Computed properties of Au4SrAs2 (R-3m)

This crystal was built from Li4SrAs2 (R-3m; itself a constructed crystal) by replacing Li by Au.

How was it computed?
VASP relaxed the cell in r2SCAN, with PBE PAW potentials (As, Sr_sv, Au), a 520 eV cutoff, Gaussian smearing of 0.1 eV. A copy was also relaxed with PBEsol (VASP), the machine-learned potential PET-MAD-S 1.6 and mBEEF (VASP).

Computing times, on virtual CPUs of a shared Intel Xeon server
Method | k-points | One run
r2SCAN (VASP) | 8×8×8 | 3.5 min on 2 CPUs
PBEsol (VASP) | 8×8×8 | 2.9 min on 1 CPU
mBEEF (VASP) | 8×8×8 | 3.9 min on 4 CPUs
HSE06 (VASP) | 5×5×5 | 31 min on 16 CPUs
PET-MAD-S 1.6 | n/a | under 1 s on 1 CPU
One run is the wall time to compute the 7-atom cell from scratch, at fixed geometry with those k-points, plus any analysis of its bands, orbitals and charges, which differs between methods.

A machine-learned potential finds that this structure, once disturbed, distorts and gains at least 34 meV per atom. mBEEF is a meta-GGA that was fitted to molecules, solids and adsorption together. The density of states is a broadened average over interpolated bands, and can be 20% or more from the value at the Fermi level itself.

Where are the atoms?
The crystal is trigonal (R-3m). Its primitive cell in extended XYZ format, in Å:
7
Lattice="-2.276 3.9421 0 2.276 3.9421 0 -2.276 -1.314 -8.2399" pbc="T T T"
Au 0 2.628 -4.549
Au -2.276 3.942 -3.691
Au -2.276 1.314 -6.084
Au 0 5.256 -2.156
As 0 2.628 -1.945
As -2.276 3.942 -6.295
Sr 0 0 0

What does the calculation predict?
Property | Method and value
Formation energy (eV/atom) | r2SCAN gives −0.350, PBEsol gives −0.311, PET-MAD-S 1.6 gives −0.341, mBEEF gives −0.409
Volume per atom (Å³) | r2SCAN gives 21.12, PBEsol gives 20.26, PET-MAD-S 1.6 gives 21.12, mBEEF gives 20.85
Bulk modulus (GPa) | PET-MAD-S 1.6 gives 71
Density of states at E_F (states/eV per atom) | r2SCAN gives 0.18, PBEsol gives 0.23, mBEEF gives 0.26

It has no band gap in r2SCAN, and the states at the Fermi level are mainly Au d and As p.

What is known of its stability?
At 0 K, PET-MAD-S 1.6 finds it unstable, with imaginary vibration at the zone centre (down to 40i cm⁻¹).